Relaxed surfaces of Ir4Li2NiOs (Pmm2)

Miller indices refer to the conventional cell with roughly a = 8.6 Å, b = 2.7 Å, c = 4.6 Å. A slab's termination, or an adsorbate's site, needn't be the most stable one. Unless it was free, the lattice is the bulk crystal's, which may come from another functional.

A (100) slab (8 Ir, 4 Li, 2 Ni and 2 Os atoms), relaxed in r2SCAN with the first 8 atoms held:
16
Lattice="2.6705 0 0 0 4.6823 0 0 0 29.2148" pbc="T T F"
Os 0 1.495 11.404
Li 1.335 3.928 11.404
Ir 1.335 2.4 13.435
Ir 0 4.656 13.598
Li 0 1.574 15.617
Ni 1.335 3.855 15.617
Ir 0 4.656 17.637
Ir 1.335 2.4 17.799
Li 0 1.51 7.126
Ni 1.335 3.769 7.306
Ir 0 4.647 9.201
Ir 1.335 2.365 9.364
Os 0 1.458 19.815
Li 1.335 3.901 19.847
Ir 1.335 2.398 21.814
Ir 0 0.025 21.981

A (100) slab (16 Ir, 8 Li, 4 Ni and 4 Os atoms), relaxed in r2SCAN:
32
Lattice="2.6705 0 0 0 9.3647 0 0 0 31.2345" pbc="T T F"
Li 0 1.5 7.221
Ni 1.335 3.763 7.293
Ir 0 4.719 9.11
Ir 1.335 2.371 9.334
Ir 0 9.311 9.255
Ir 1.335 7.036 9.43
Li 1.335 3.94 11.333
Os 0 1.471 11.38
Os 0 6.203 11.45
Li 1.335 8.598 11.422
Ir 1.335 2.44 13.396
Ir 1.335 7.12 13.476
Ir 0 0.016 13.596
Ir 0 4.685 13.588
Li 0 1.604 15.595
Ni 1.335 3.884 15.61
Li 0 6.287 15.639
Ni 1.335 8.567 15.625
Ir 0 0.002 17.646
Ir 0 4.698 17.638
Ir 1.335 2.438 17.759
Ir 1.335 7.122 17.838
Os 0 1.521 19.785
Li 1.335 3.916 19.812
Os 0 6.154 19.854
Li 1.335 8.622 19.901
Ir 1.335 2.353 21.804
Ir 1.335 7.053 21.9
Ir 0 4.629 21.979
Ir 0 0.037 22.124
Ni 1.335 8.445 23.942
Li 0 6.183 24.013

A (101) slab (24 Ir, 12 Li, 6 Ni and 6 Os atoms), relaxed in r2SCAN with the first 20 atoms held:
48
Lattice="5.3411 0 0 0 9.6407 0 0 0 26.6694" pbc="T T F"
Li 1.335 0.498 11.293
Li 4.006 0.498 11.293
Li 0 5.313 11.283
Li 2.671 5.313 11.283
Ir 0 8.575 12.996
Ir 2.671 8.575 12.996
Ir 1.335 3.807 13.065
Ir 4.006 3.807 13.065
Os 0 1.591 13.26
Os 2.671 1.591 13.26
Ni 1.335 6.421 13.277
Ni 4.006 6.421 13.277
Ir 1.335 0.255 15.038
Ir 4.006 0.255 15.038
Ir 0 5.044 14.958
Ir 2.671 5.044 14.958
Li 1.335 2.773 15.386
Li 4.006 2.773 15.386
Li 0 7.587 15.376
Li 2.671 7.587 15.376
Li 1.311 7.747 7.178
Li 0.014 3.162 7.351
Ir 1.34 1.537 9.008
Ir 4.003 1.538 9.005
Ir 2.68 6.312 8.998
Ir 5.331 6.299 8.989
Os 0 8.995 9.13
Os 2.673 8.986 9.114
Ni 1.348 4.221 9.274
Ni 3.989 4.201 9.252
Ir 2.673 2.763 10.877
Ir 5.339 2.764 10.879
Ir 1.336 7.643 10.918
Ir 4.006 7.636 10.913
Ir 0.006 1.175 17.124
Ir 2.665 1.206 17.087
Ir 1.333 6.05 17.165
Ir 4.009 6.058 17.151
Os 0.002 3.895 17.354
Os 2.673 3.888 17.405
Ni 1.359 8.727 17.388
Ni 3.981 8.741 17.437
Ir 0.008 7.365 18.924
Ir 4.007 2.441 18.975
Ir 1.328 2.479 18.979
Ir 2.667 7.281 18.954
Li 2.522 0.103 19.568
Li 4.278 5.023 19.734

A (001) slab (12 Ir, 6 Li, 3 Ni and 3 Os atoms), relaxed in r2SCAN with the first 8 atoms held:
24
Lattice="2.6705 0 0 0 8.4272 0 0 0 26.9721" pbc="T T F"
Ni 1.335 0 11.872
Li 1.335 4.214 11.944
Ir 0 2.02 12.673
Ir 0 6.408 12.673
Os 0 4.214 14.195
Li 0 0 14.274
Ir 1.335 2.182 15.1
Ir 1.335 6.245 15.1
Li 1.335 4.214 7.094
Ni 1.335 0 7.458
Ir 0 1.999 8.063
Ir 0 6.429 8.063
Os 0 4.214 9.436
Li 0 0 9.683
Ir 1.335 2.191 10.415
Ir 1.335 6.236 10.415
Ni 1.335 0 16.537
Li 1.335 4.214 16.658
Ir 0 2.025 17.36
Ir 0 6.402 17.36
Li 0 0 18.91
Os 0 4.214 18.953
Ir 1.335 2.186 19.663
Ir 1.335 6.242 19.663

A (201) slab (16 Ir, 8 Li, 4 Ni and 4 Os atoms), relaxed in r2SCAN with the first 12 atoms held:
32
Lattice="2.6705 0 0 0 12.5982 0 0 0 26.7966" pbc="T T F"
Os 0 1.773 11.227
Li 0 8.131 11.28
Ir 0 5.591 11.71
Ir 0 11.773 11.84
Ni 1.335 9.827 12.805
Li 1.335 3.581 12.854
Ir 1.335 1.087 13.342
Ir 1.335 7.286 13.454
Os 0 5.254 14.359
Li 0 11.612 14.412
Ir 0 9.071 14.843
Ir 0 2.656 14.972
Ir 1.335 0.196 7.368
Os 0 10.756 8.123
Li 0 4.75 8.191
Ir 0 2.031 8.657
Ir 0 8.283 8.717
Ni 1.335 6.425 9.7
Li 1.335 0.038 9.771
Ir 1.335 10.165 10.25
Ir 1.335 3.838 10.286
Ni 1.335 0.73 15.944
Li 1.335 7.038 16.022
Ir 1.335 4.52 16.46
Ir 1.335 10.791 16.587
Os 0 8.788 17.487
Li 0 2.432 17.558
Ir 0 12.53 17.936
Ir 0 6.057 18.185
Ni 1.335 4.154 18.936
Li 1.335 10.586 19.294
Ir 1.335 7.909 19.424
